Relaxed structures from a DFT study of these cases:
- the reaction MoO2Cl2 → MoO2Cl* + Cl* at a full inhibitor layer of 2,2,6,6-tetramethyl-3,5-heptanedione (enol) (bound by Hthd → C11H19O2* + ½ H2; 1.3 per nm²) on bare Mo(110)
- MoO2Cl2 adsorbed on a full inhibitor layer of 2,2,6,6-tetramethyl-3,5-heptanedione (enol) (bound by Hthd → C11H19O2* + ½ H2; 1.3 per nm²), less one molecule per cell, on bare Mo(110)
- the reaction MoO2Cl2 → MoO2Cl* + Cl* at a full inhibitor layer of 2,2,6,6-tetramethyl-3,5-heptanedione (enol) (bound by Hthd → C11H19O2* + ½ H2; 1.3 per nm²), less one molecule per cell, on bare Mo(110)

They can include metastable forms and reference structures, such as a clean host or a free molecule. Learned potentials proposed many of the starting structures, and made any amorphous part.

A slab (C11Cl2H19Mo89O4), relaxed in r2SCAN+rVV10 with the first 44 atoms held:
125
Lattice="12.9631 0 0 -6.1003 11.8623 0 0 0 25" pbc="T T F"
Mo 6.482 0 6
Mo 9.15 0.539 6
Mo 11.819 1.078 6
Mo 1.525 1.618 6
Mo 4.194 2.157 6
Mo 6.863 2.696 6
Mo 9.532 3.235 6
Mo -0.762 3.774 6
Mo 1.906 4.314 6
Mo 4.575 4.853 6
Mo 7.244 5.392 6
Mo -3.05 5.931 6
Mo -0.381 6.47 6
Mo 2.288 7.01 6
Mo 4.957 7.549 6
Mo 7.625 8.088 6
Mo -2.669 8.627 6
Mo 0 9.166 6
Mo 2.669 9.706 6
Mo 5.338 10.245 6
Mo -4.957 10.784 6
Mo -2.288 11.323 6
Mo 0 0 8.223
Mo 2.669 0.539 8.223
Mo 5.338 1.078 8.223
Mo 8.007 1.618 8.223
Mo 10.676 2.157 8.223
Mo 0.381 2.696 8.223
Mo 3.05 3.235 8.223
Mo 5.719 3.774 8.223
Mo 8.388 4.314 8.223
Mo -1.906 4.853 8.223
Mo 0.763 5.392 8.223
Mo 3.431 5.931 8.223
Mo 6.1 6.47 8.223
Mo 8.769 7.01 8.223
Mo -1.525 7.549 8.223
Mo 1.144 8.088 8.223
Mo 3.813 8.627 8.223
Mo 6.482 9.166 8.223
Mo -3.813 9.706 8.223
Mo -1.144 10.245 8.223
Mo 1.525 10.784 8.223
Mo 4.194 11.323 8.223
Mo 9.162 0.517 10.445
Mo 4.191 2.181 10.449
Mo -0.751 3.772 10.447
Mo 4.575 4.873 10.449
Mo -3.025 5.925 10.425
Mo -2.679 8.613 10.429
Mo 2.648 9.709 10.43
Mo -2.278 11.328 10.44
Mo 6.473 0.042 10.492
Mo 11.827 1.088 10.461
Mo 1.525 1.607 10.456
Mo 6.847 2.706 10.492
Mo 9.542 3.227 10.465
Mo 1.918 4.33 10.459
Mo 7.272 5.376 10.462
Mo -0.367 6.479 10.452
Mo 2.302 7.038 10.491
Mo 4.972 7.55 10.472
Mo 7.636 8.048 10.453
Mo 0.012 9.18 10.473
Mo 5.321 10.22 10.479
Mo -4.969 10.792 10.451
Mo 4.196 11.343 12.515
Mo 2.652 0.547 12.574
Mo 10.729 2.178 12.6
Mo 0.381 2.688 12.6
Mo 3.029 3.206 12.566
Mo 5.749 3.74 12.628
Mo 8.501 4.383 12.587
Mo -1.863 4.877 12.586
Mo 0.76 5.39 12.593
Mo 3.427 5.88 12.639
Mo -1.571 7.526 12.583
Mo 1.093 8.101 12.645
Mo -3.729 9.776 12.562
Mo -1.215 10.21 12.562
Mo 5.264 1.068 12.72
Mo 8.157 1.632 12.685
Mo 6.1 6.435 12.656
Mo 8.794 7.078 12.666
Mo 6.531 9.172 12.656
Mo 1.501 10.832 12.713
Mo -6.062 11.855 12.673
Mo 3.68 8.666 12.786
O 7.304 7.498 14.005
O 6.356 2.214 14.131
O -0.363 11.38 14.079
Mo 5.306 8.023 14.622
C 7.581 1.835 14.735
H 9.064 4.261 14.723
C 7.839 0.394 14.766
O 3.705 8.946 14.782
C 0.838 11.114 14.77
H 7.27 4.554 14.928
H -0.303 8.559 14.912
Cl 6.439 10.311 14.945
Cl 4.793 5.683 14.962
H 1.492 8.388 15.094
H 8.767 0.179 15.282
C 8.181 4.18 15.4
H 10.137 2.208 15.615
C 0.558 8.717 15.579
C 8.04 2.738 15.878
C 0.659 10.19 15.987
H -1.517 10.397 16.079
H 8.411 4.861 16.223
C 9.397 2.286 16.42
H 0.407 8.072 16.449
H 2.782 10.137 16.48
H 6.007 3.004 16.62
C -0.643 10.595 16.701
H 9.341 1.326 16.934
H -0.638 11.659 16.949
C 6.98 2.678 16.991
C 1.828 10.351 16.962
H 9.762 3.024 17.136
H 6.881 1.659 17.371
H 1.85 11.357 17.386
H -0.742 10.026 17.628
H 7.268 3.326 17.823
H 1.701 9.646 17.787

A slab (C11Cl2H19Mo89O4), relaxed in r2SCAN+rVV10 with the first 44 atoms held:
125
Lattice="12.9631 0 0 -6.1003 11.8623 0 0 0 25" pbc="T T F"
Mo 6.482 0 6
Mo 9.15 0.539 6
Mo 11.819 1.078 6
Mo 1.525 1.618 6
Mo 4.194 2.157 6
Mo 6.863 2.696 6
Mo 9.532 3.235 6
Mo -0.762 3.774 6
Mo 1.906 4.314 6
Mo 4.575 4.853 6
Mo 7.244 5.392 6
Mo -3.05 5.931 6
Mo -0.381 6.47 6
Mo 2.288 7.01 6
Mo 4.957 7.549 6
Mo 7.625 8.088 6
Mo -2.669 8.627 6
Mo 0 9.166 6
Mo 2.669 9.706 6
Mo 5.338 10.245 6
Mo -4.957 10.784 6
Mo -2.288 11.323 6
Mo 0 0 8.223
Mo 2.669 0.539 8.223
Mo 5.338 1.078 8.223
Mo 8.007 1.618 8.223
Mo 10.676 2.157 8.223
Mo 0.381 2.696 8.223
Mo 3.05 3.235 8.223
Mo 5.719 3.774 8.223
Mo 8.388 4.314 8.223
Mo -1.906 4.853 8.223
Mo 0.763 5.392 8.223
Mo 3.431 5.931 8.223
Mo 6.1 6.47 8.223
Mo 8.769 7.01 8.223
Mo -1.525 7.549 8.223
Mo 1.144 8.088 8.223
Mo 3.813 8.627 8.223
Mo 6.482 9.166 8.223
Mo -3.813 9.706 8.223
Mo -1.144 10.245 8.223
Mo 1.525 10.784 8.223
Mo 4.194 11.323 8.223
Mo 9.152 0.529 10.423
Mo 11.8 1.119 10.421
Mo -0.765 3.796 10.435
Mo 4.563 4.865 10.424
Mo 7.64 8.08 10.439
Mo -2.662 8.622 10.436
Mo 6.477 0.025 10.49
Mo 1.54 1.625 10.465
Mo 4.192 2.165 10.468
Mo 6.852 2.702 10.496
Mo 9.521 3.237 10.468
Mo 1.906 4.314 10.467
Mo 7.234 5.374 10.461
Mo 9.908 5.925 10.453
Mo -0.376 6.484 10.459
Mo 2.288 7.013 10.451
Mo 4.953 7.552 10.467
Mo 0.013 9.185 10.475
Mo 2.684 9.709 10.473
Mo 5.342 10.259 10.493
Mo -4.948 10.759 10.467
Mo -2.281 11.307 10.458
Mo 8.763 6.998 12.541
Mo -0.034 0.08 12.628
Mo 2.637 0.565 12.636
Mo 10.752 2.172 12.571
Mo 3.109 3.31 12.614
Mo -1.849 4.863 12.586
Mo 0.764 5.414 12.589
Mo 3.452 5.911 12.589
Mo 6.09 6.375 12.581
Mo -1.562 7.557 12.568
Mo 1.157 8.103 12.622
Mo 3.766 8.572 12.647
Mo -1.252 10.187 12.602
Mo 4.233 11.289 12.646
Mo 5.302 1.03 12.694
Mo 8.187 1.608 12.697
Mo 0.407 2.743 12.665
Mo 5.74 3.72 12.658
Mo 8.483 4.388 12.657
Mo 6.493 8.96 12.651
Mo -3.843 9.819 12.719
Mo 1.536 10.82 12.712
O 4.88 9.769 13.991
O 6.356 2.204 14.099
O -0.334 11.342 14.12
O 7.92 9.31 14.302
Cl 2.085 2.214 14.573
Mo 6.589 10.672 14.608
H 7.413 4.562 14.726
C 7.855 0.412 14.789
C 7.559 1.838 14.751
H 9.213 4.168 14.782
C 0.9 11.095 14.762
H 1.042 8.236 14.926
H -0.663 8.812 15.103
H 8.788 0.232 15.311
C 8.252 4.177 15.34
C 0.319 8.763 15.584
H 2.966 9.63 15.768
H 10.027 2.104 15.908
C 7.957 2.783 15.884
C 0.854 10.142 15.961
H 8.382 4.917 16.133
H 5.896 3.315 16.379
H 0.228 8.131 16.471
C 2.26 9.954 16.539
Cl 5.927 11.849 16.494
C 9.204 2.281 16.607
H -1.074 10.929 16.625
C 6.775 2.885 16.864
C -0.073 10.753 17.025
H 2.646 10.865 16.999
H 9.016 1.358 17.158
H 6.503 1.903 17.252
H 9.533 3.034 17.326
H 2.23 9.184 17.313
H 0.331 11.703 17.379
H 7.049 3.521 17.707
H -0.155 10.083 17.883
